Relaxed surfaces of Ba3K2Ag18 (R-3m)

Miller indices refer to the conventional cell with roughly a = 5.7 Å, c = 63.6 Å. A slab's termination, or an adsorbate's site, needn't be the most stable one. Unless it was free, the lattice is the bulk crystal's, which may come from another functional.

A (0001) slab (18 Ag, 3 Ba and 2 K atoms), relaxed in r2SCAN+rVV10:
23
Lattice="5.7285 0 0 -2.8643 4.9611 0 0 0 33.7491" pbc="T T F"
K 0 0 7.887
Ag 2.864 0 9.953
Ag -1.432 2.481 9.953
Ag 1.432 2.481 9.953
Ba 0 0 12.161
Ag 2.864 1.654 12.264
Ag 0 3.307 12.264
Ag 2.864 0 14.565
Ag -1.432 2.481 14.565
Ag 1.432 2.481 14.565
Ba 0 0 16.875
Ag 2.864 1.654 16.875
Ag 0 3.307 16.875
Ag 2.864 0 19.184
Ag -1.432 2.481 19.184
Ag 1.432 2.481 19.184
Ag 2.864 1.654 21.485
Ag 0 3.307 21.485
Ba 0 0 21.588
Ag 2.864 0 23.796
Ag -1.432 2.481 23.796
Ag 1.432 2.481 23.796
K 0 0 25.862
